Relaxed surfaces of WB (I41/amd)

Miller indices refer to the conventional cell with roughly a = 3.1 Å, c = 16.9 Å. A slab's termination, or an adsorbate's site, needn't be the most stable one. Unless it was free, the lattice is the bulk crystal's, which may come from another functional.

A (001) slab with N added as an adsorbate (B16NW16), relaxed in RPBE with the first 16 atoms held:
33
Lattice="6.3122 0 0 0 6.3122 0 0 0 22.1989" pbc="T T F"
B 0 0.789 6.342
B 3.156 0.789 6.342
B 0 3.945 6.342
B 3.156 3.945 6.342
W 1.578 2.367 6.783
W 4.734 2.367 6.783
W 1.578 5.523 6.783
W 4.734 5.523 6.783
W 0 0.789 8.644
W 3.156 0.789 8.644
W 0 3.945 8.644
W 3.156 3.945 8.644
B 1.578 2.367 9.293
B 4.734 2.367 9.293
B 1.578 5.523 9.293
B 4.734 5.523 9.293
B 3.156 2.345 10.412
B 0 2.384 10.392
B 0 5.507 10.393
B 3.156 5.545 10.412
W 1.603 3.945 11.033
W 4.709 3.945 11.033
W 1.56 0.789 11.083
W 4.752 0.789 11.083
W 3.157 2.336 12.927
W 6.311 2.482 12.864
W 0.001 5.409 12.864
W 3.155 5.555 12.927
B 1.616 3.944 13.349
B 4.696 3.947 13.349
B 1.435 0.79 13.545
B 4.877 0.788 13.547
N 6.312 0.789 14.174

A (001) slab with O added as an adsorbate (B16OW16), relaxed in RPBE with the first 16 atoms held:
33
Lattice="6.3122 0 0 0 6.3122 0 0 0 22.1989" pbc="T T F"
B 0 0.789 6.342
B 3.156 0.789 6.342
B 0 3.945 6.342
B 3.156 3.945 6.342
W 1.578 2.367 6.783
W 4.734 2.367 6.783
W 1.578 5.523 6.783
W 4.734 5.523 6.783
W 0 0.789 8.644
W 3.156 0.789 8.644
W 0 3.945 8.644
W 3.156 3.945 8.644
B 1.578 2.367 9.293
B 4.734 2.367 9.293
B 1.578 5.523 9.293
B 4.734 5.523 9.293
B 0 2.372 10.389
B 3.148 2.362 10.417
B 0 5.518 10.389
B 3.148 5.528 10.417
W 4.76 0.789 11.023
W 4.758 3.945 11.025
W 1.538 0.789 11.113
W 1.554 3.945 11.069
W 0.007 2.377 12.924
W 3.187 2.396 12.88
W 0.007 5.513 12.924
W 3.187 5.494 12.88
B 4.695 0.789 13.265
B 4.769 3.945 13.325
B 1.619 3.945 13.416
B 1.683 0.789 13.59
O 0.644 0.789 14.489

A (001) slab with O added as an adsorbate (B16OW16), relaxed in RPBE with the first 16 atoms held:
33
Lattice="6.3122 0 0 0 6.3122 0 0 0 22.1989" pbc="T T F"
B 0 0.789 6.342
B 3.156 0.789 6.342
B 0 3.945 6.342
B 3.156 3.945 6.342
W 1.578 2.367 6.783
W 4.734 2.367 6.783
W 1.578 5.523 6.783
W 4.734 5.523 6.783
W 0 0.789 8.644
W 3.156 0.789 8.644
W 0 3.945 8.644
W 3.156 3.945 8.644
B 1.578 2.367 9.293
B 4.734 2.367 9.293
B 1.578 5.523 9.293
B 4.734 5.523 9.293
B 0 2.367 10.364
B 3.156 2.367 10.423
B 0 5.523 10.422
B 3.156 5.523 10.42
W 1.572 0.792 11.052
W 4.74 0.792 11.052
W 1.572 3.942 11.052
W 4.74 3.942 11.052
W 3.156 2.367 12.913
W 0 5.523 12.936
W 3.156 5.523 12.928
B 1.591 0.776 13.362
B 4.721 0.776 13.362
B 1.591 3.958 13.362
B 4.721 3.958 13.362
W 0 2.367 13.78
O 0 2.367 15.484
